Relaxed surfaces of ScPdBi (F-43m)

Miller indices refer to the conventional cell with roughly a = 6.5 Å. A slab's termination, or an adsorbate's site, needn't be the most stable one. Unless it was free, the lattice is the bulk crystal's, which may come from another functional.

A (100) slab (10 Bi, 10 Pd and 10 Sc atoms), relaxed in r2SCAN:
30
Lattice="6.4689 0 0 0 6.4689 0 0 0 31.0723" pbc="T T F"
Pd 1.617 4.852 7.849
Bi 3.394 0.159 8.909
Bi 6.31 3.075 8.909
Sc 3.175 3.294 9.22
Sc 0.06 6.409 9.22
Pd 1.617 1.617 10.71
Pd 4.852 4.852 10.71
Sc 0.002 3.237 12.26
Bi 3.232 3.237 12.331
Bi 0.003 6.467 12.331
Sc 3.232 6.466 12.26
Pd 4.852 1.617 13.913
Pd 1.617 4.852 13.922
Sc 0 0 15.536
Bi 3.237 0 15.536
Sc 3.235 3.234 15.536
Bi 6.467 3.234 15.536
Pd 1.617 1.617 17.15
Pd 4.852 4.852 17.159
Bi 0.003 0.002 18.741
Bi 3.232 3.232 18.741
Sc 3.232 0.003 18.812
Sc 0.002 3.232 18.812
Pd 4.852 1.617 20.362
Pd 1.617 4.852 20.363
Sc 0.06 0.06 21.852
Sc 3.175 3.175 21.852
Bi 6.31 3.394 22.164
Bi 3.394 6.31 22.164
Pd 1.617 1.617 23.223

A (100) slab (5 Bi, 5 Pd and 5 Sc atoms), relaxed in r2SCAN with the first 6 atoms held:
15
Lattice="4.5742 0 0 0 4.5742 0 0 0 29.4551" pbc="T T F"
Pd 2.287 0 12.302
Sc 0 0 13.919
Bi 2.287 2.287 13.919
Pd 0 2.287 15.536
Bi 0 0 17.153
Sc 2.287 2.287 17.153
Bi 2.287 2.287 7.309
Sc 0 0 7.61
Pd 0 2.287 9.102
Sc 2.287 2.287 10.641
Bi 0 0 10.717
Pd 2.287 0 18.75
Sc 0 0 20.33
Bi 2.287 2.287 20.45
Pd 0 2.287 21.799

A (110) slab (7 Bi, 7 Pd and 7 Sc atoms), relaxed in r2SCAN:
21
Lattice="4.5742 0 0 0 6.4689 0 0 0 28.6226" pbc="T T F"
Bi 0 3.367 7.222
Pd 2.287 1.659 7.621
Sc 0 0.125 7.652
Sc 2.287 3.198 9.686
Pd 0 4.828 9.739
Bi 2.287 6.407 9.766
Pd 2.287 1.574 12.031
Bi 0 3.198 12.016
Sc 0 6.439 12.036
Sc 2.287 3.188 14.311
Pd 0 4.813 14.311
Bi 2.287 6.423 14.311
Pd 2.287 1.574 16.592
Bi 0 3.198 16.606
Sc 0 6.439 16.586
Sc 2.287 3.198 18.937
Pd 0 4.828 18.883
Bi 2.287 6.407 18.857
Sc 0 0.125 20.971
Pd 2.287 1.659 21.002
Bi 0 3.367 21.401

A (331) slab (10 Bi, 10 Pd and 10 Sc atoms), relaxed in r2SCAN with the first 12 atoms held:
30
Lattice="4.5742 0 0 2.2871 9.9693 0 0 0 28.9987" pbc="T T F"
Bi 4.574 4.198 11.902
Pd 2.287 2.623 12.273
Sc 4.574 1.049 12.644
Bi 2.287 7.87 13.386
Pd 4.574 6.296 13.757
Sc 2.287 4.722 14.128
Bi 2.287 1.574 14.87
Pd 0 0 15.241
Sc 4.574 8.395 15.612
Bi 4.574 5.247 16.354
Pd 2.287 3.673 16.725
Sc 4.574 2.099 17.096
Bi 4.574 3.03 7.412
Pd 2.287 1.583 8.03
Sc 4.574 0.022 8.362
Bi 2.287 6.913 8.719
Pd 4.574 5.233 9.289
Sc 2.287 3.76 9.601
Bi 2.287 0.484 10.505
Pd 2.287 8.888 10.809
Sc 4.574 7.271 11.062
Bi 2.287 8.939 17.865
Pd 4.574 7.357 18.211
Sc 2.287 5.817 18.563
Bi 2.287 2.565 19.306
Pd 4.574 1.029 19.768
Sc 4.574 9.418 20.055
Pd 2.287 4.827 20.937
Bi 4.574 6.517 21.017
Sc 4.574 3.438 21.096

A (210) slab (10 Bi, 10 Pd and 10 Sc atoms), relaxed in r2SCAN with the first 12 atoms held:
30
Lattice="6.4689 0 0 -3.2345 7.2325 0 0 0 28.6417" pbc="T T F"
Sc 0 1.446 11.789
Bi 3.234 1.446 11.789
Pd 1.617 6.509 12.513
Bi 0 4.339 13.236
Sc 3.234 4.339 13.236
Pd 1.617 2.17 13.959
Bi 0 0 14.682
Sc 3.234 0 14.682
Pd -1.617 5.063 15.406
Sc 0 2.893 16.129
Bi 3.234 2.893 16.129
Pd 4.852 0.723 16.852
Bi 3.087 0.082 7.341
Sc 6.206 0.2 7.759
Pd 1.57 5.169 8.303
Bi -0.07 2.951 8.749
Sc 3.195 2.787 8.944
Pd 1.547 0.751 9.69
Sc -0.004 5.805 10.291
Bi 3.262 5.742 10.358
Pd -1.604 3.594 11.061
Sc 3.224 5.739 17.621
Bi 0.022 5.808 17.556
Pd 1.562 3.587 18.267
Sc 3.165 1.511 18.947
Bi -0.023 1.337 19.133
Pd -1.677 6.349 19.625
Sc -0.217 4.19 20.215
Bi 2.892 4.486 20.719
Pd 4.589 2.344 20.925
